Relaxed surfaces of TaCoSi (Pnma)

Miller indices refer to the conventional cell with roughly a = 6.2 Å, b = 3.7 Å, c = 7.0 Å. A slab's termination, or an adsorbate's site, needn't be the most stable one. Unless it was free, the lattice is the bulk crystal's, which may come from another functional.

A (101) slab (8 Co, 8 Si and 8 Ta atoms), relaxed in r2SCAN:
24
Lattice="3.6305 0 0 0 9.3166 0 0 0 22.6825" pbc="T T F"
Si 0.908 6.829 7.348
Ta 2.723 8.774 7.712
Ta 0.908 4.166 7.793
Si 0.908 1.227 8.218
Co 2.723 2.459 8.212
Co 2.723 6.35 8.66
Co 0.908 8.148 9.363
Si 2.723 4.19 9.583
Co 0.908 2.842 10.006
Ta 2.723 0.875 10.369
Ta 0.908 5.689 10.59
Si 2.723 7.594 10.615
Si 0.908 1.723 12.068
Ta 2.723 3.628 12.092
Ta 0.908 8.442 12.314
Co 2.723 6.475 12.677
Si 0.908 5.127 13.099
Co 2.723 1.168 13.32
Co 0.908 2.966 14.022
Co 0.908 6.858 14.471
Si 2.723 8.09 14.465
Ta 2.723 5.151 14.89
Ta 0.908 0.542 14.97
Si 2.723 2.488 15.335

A (101) slab with O added as an adsorbate (16 Co, 1 O, 16 Si and 16 Ta atoms), relaxed in r2SCAN with the first 24 atoms held:
49
Lattice="7.2609 0 0 0 9.3166 0 0 0 22.6825" pbc="T T F"
Si 0.908 6.829 6.098
Si 4.538 6.829 6.098
Ta 0.908 4.166 6.543
Ta 4.538 4.166 6.543
Ta 2.723 8.774 6.462
Ta 6.353 8.774 6.462
Si 0.908 1.227 6.968
Si 4.538 1.227 6.968
Co 2.723 2.459 6.962
Co 6.353 2.459 6.962
Co 2.723 6.35 7.41
Co 6.353 6.35 7.41
Co 0.908 8.148 8.113
Co 4.538 8.148 8.113
Si 2.723 4.19 8.333
Si 6.353 4.19 8.333
Co 0.908 2.842 8.756
Co 4.538 2.842 8.756
Ta 2.723 0.875 9.119
Ta 6.353 0.875 9.119
Ta 0.908 5.689 9.34
Ta 4.538 5.689 9.34
Si 2.723 7.594 9.365
Si 6.353 7.594 9.365
Si 0.908 1.736 10.808
Si 4.538 1.713 10.811
Ta 2.751 3.635 10.847
Ta 6.326 3.635 10.847
Ta 0.908 8.447 11.055
Ta 4.538 8.435 11.058
Co 2.734 6.475 11.44
Co 6.342 6.474 11.44
Si 0.908 5.15 11.783
Si 4.538 5.138 11.935
Co 2.722 1.17 12.065
Co 6.354 1.17 12.065
Co 0.908 2.968 12.754
Co 4.538 2.955 12.756
Co 0.907 6.949 13.167
Si 2.753 8.137 13.159
Si 6.323 8.137 13.159
Co 4.538 6.857 13.273
Ta 0.907 0.575 13.711
Ta 4.538 0.571 13.743
Ta 2.561 5.118 13.724
Ta 6.515 5.118 13.724
Si 2.724 2.492 14.086
Si 6.352 2.492 14.086
O 0.908 5.639 14.748
